Relaxed crystal structures

Fe3CuN (Pm-3m), relaxed in r2SCAN:
{"group": "Pm-3m", "cell": {"a": 3.785}, "sites": [["Fe", "3c", 0, 0.5, 0.5], ["Cu", "1a", 0, 0, 0], ["N", "1b", 0.5, 0.5, 0.5]]}

Mn3GaN (R-3m), relaxed in PBE:
{"group": "R-3m", "cell": {"a": 5.282, "c": 6.827}, "sites": [["Mn", "9d", 0.5, 0, 0.5], ["Ga", "3b", 0, 0, 0.5], ["N", "3a", 0, 0, 0]]}

Mn3GaN (P4/mmm), relaxed in r2SCAN:
{"group": "P4/mmm", "cell": {"a": 2.965, "c": 6.971}, "sites": [["N", "1a", 0, 0, 0], ["Mn", "1c", 0.5, 0.5, 0], ["Mn", "2g", 0, 0, 0.28], ["Ga", "1d", 0.5, 0.5, 0.5]]}

Mn3NiN (P4/mmm), relaxed in r2SCAN:
{"group": "P4/mmm", "cell": {"a": 2.906, "c": 7.003}, "sites": [["N", "1a", 0, 0, 0], ["Mn", "1c", 0.5, 0.5, 0], ["Mn", "2g", 0, 0, 0.2879], ["Ni", "1d", 0.5, 0.5, 0.5]]}

Mn3PtN (P4/mmm), relaxed in r2SCAN:
{"group": "P4/mmm", "cell": {"a": 2.969, "c": 7.367}, "sites": [["N", "1a", 0, 0, 0], ["Mn", "1c", 0.5, 0.5, 0], ["Mn", "2g", 0, 0, 0.273], ["Pt", "1d", 0.5, 0.5, 0.5]]}

Mn3CuN (P4/mmm), relaxed in r2SCAN:
{"group": "P4/mmm", "cell": {"a": 2.988, "c": 6.815}, "sites": [["N", "1a", 0, 0, 0], ["Mn", "1c", 0.5, 0.5, 0], ["Mn", "2g", 0, 0, 0.2892], ["Cu", "1d", 0.5, 0.5, 0.5]]}

Mn3NiN (P4/mmm), relaxed in r2SCAN:
{"group": "P4/mmm", "cell": {"a": 3.941, "c": 3.824}, "sites": [["Mn", "1a", 0, 0, 0], ["Mn", "2e", 0, 0.5, 0.5], ["Ni", "1c", 0.5, 0.5, 0], ["N", "1d", 0.5, 0.5, 0.5]]}
